Relaxed point defects in InNbO3 (R-3)

Each is one defect in a periodic cell, named by the atoms that it adds and removes. Nearby atoms may have rearranged, and its site needn't be the most stable one. Unless it was free, the lattice is the bulk crystal's, which may come from another functional.

N in place of one O atom (In12NNb12O35, charge +1), loosely relaxed in r2SCAN+rVV10:
60
Lattice="5.2734 -9.1338 0 -2.6367 -7.6115 6.9787 -7.9101 -1.5223 -6.9787" pbc="T T T"
O -4.332 -7.404 -6.25
O -7.036 -3.167 -5.846
In -5.422 -6.315 -4.457
In -2.814 -10.708 -4.433
In -0.142 -9.217 -2.563
In -7.623 -4.64 -2.631
In -5.278 -9.276 -2.486
In -2.704 -4.58 -2.51
O 1.544 -6.26 -1.28
O -4.946 -13.157 -1.164
O -1.087 -10.971 -1.161
O 1.944 -9.012 -1.237
O -3.666 -2.812 -1.157
O -3.422 -15.374 -1.14
O -3.465 -9.232 -1.058
O -8.609 -9.108 -1.073
O -1.023 -7.567 -1.114
O -6.178 -7.516 -1.054
O -3.54 -6.331 -1.099
O -5.876 -4.582 -1.117
O -0.813 -4.559 -1.074
O -0.99 -1.71 -1.148
N -3.861 -12.294 -1.02
O -6.272 -10.92 -0.835
Nb -2.804 -10.891 -0.19
Nb 2.605 -10.546 -0.248
Nb -0.087 -6.137 -0.176
Nb -5.053 -15.198 -0.126
Nb -8.034 -10.659 -0.077
Nb 2.681 -7.461 -0.063
Nb -5.148 -6.066 -0.112
Nb -0.015 -12.132 0.147
Nb -7.752 -7.615 0.131
Nb -2.631 -7.807 0.177
Nb -0.117 -3.061 0.193
Nb -5.411 -12.093 0.634
O 3.371 -8.994 0.936
O 0.956 -10.7 1.035
O -1.914 -9.342 1.031
O 1.071 -7.34 1.047
O -4.305 -16.474 1.065
O -1.581 -15.37 1.149
O 0.771 -13.687 1.094
O -1.689 -12.116 1.112
O -1.624 -6.396 1.132
O 0.603 -4.609 1.099
O -1.767 -2.767 1.121
O -7.262 -9.145 1.177
O -4.273 -7.456 1.162
O -4.646 -13.754 1.305
O -4.252 -10.781 1.339
O -7.167 -11.992 1.362
In 0.034 -9.054 2.468
In -2.624 -4.578 2.544
In -2.581 -13.759 2.567
In -5.327 -8.921 2.7
In -0.276 -12.089 4.37
In -2.562 -7.62 4.409
O 1.771 -14.898 5.764
O -1.072 -10.51 5.907

N in place of one O atom (In12NNb12O35, atomic moments summing to 0.9 μB), loosely relaxed in r2SCAN+rVV10:
60
Lattice="5.2734 -9.1338 0 -2.6367 -7.6115 6.9787 -7.9101 -1.5223 -6.9787" pbc="T T T"
O -4.32 -7.51 -6.076
O -7.027 -3.165 -5.838
In -2.763 -10.618 -4.434
In -5.397 -6.278 -4.418
In -7.613 -4.616 -2.685
In -5.294 -9.244 -2.47
In -0.105 -9.211 -2.539
In -2.7 -4.6 -2.49
O -3.356 -15.35 -1.248
O -4.915 -13.122 -1.229
O -1.062 -10.958 -1.161
O 1.954 -9.023 -1.198
O 1.595 -6.238 -1.201
O -3.661 -2.834 -1.156
N -3.838 -12.253 -1.075
O -3.461 -9.204 -1.061
O -8.657 -9.101 -1.086
O -1.024 -7.55 -1.113
O -3.552 -6.333 -1.089
O -5.876 -4.591 -1.13
O -0.788 -4.568 -1.076
O -0.982 -1.71 -1.146
O -6.18 -7.562 -1.025
O -6.272 -10.906 -0.869
Nb -5.026 -15.19 -0.187
Nb -2.787 -10.867 -0.217
Nb 2.607 -10.56 -0.247
Nb -0.071 -6.141 -0.172
Nb -8.006 -10.607 -0.053
Nb -5.213 -6.126 -0.148
Nb -0.011 -12.167 0.15
Nb -7.92 -7.555 0.119
Nb 2.705 -7.46 0.051
Nb -2.641 -7.776 0.195
Nb -0.079 -3.06 0.196
Nb -5.389 -12.103 0.571
O 0.961 -10.732 1.045
O -1.909 -9.324 1.026
O 3.384 -9.04 0.975
O -1.635 -15.358 1.121
O 0.737 -13.71 1.095
O -1.699 -12.118 1.094
O 1.033 -7.39 1.068
O -1.626 -6.376 1.14
O 0.622 -4.616 1.109
O -1.759 -2.807 1.1
O -4.367 -16.524 1.158
O -4.581 -13.745 1.246
O -7.277 -9.15 1.151
O -4.285 -7.451 1.176
O -7.135 -12.011 1.336
O -4.249 -10.787 1.308
In -2.574 -13.747 2.545
In 0.02 -9.089 2.465
In -2.654 -4.56 2.522
In -5.408 -8.939 2.639
In -0.278 -12.094 4.406
In -2.605 -7.636 4.403
O 1.743 -14.876 5.781
O -1.059 -10.501 5.923
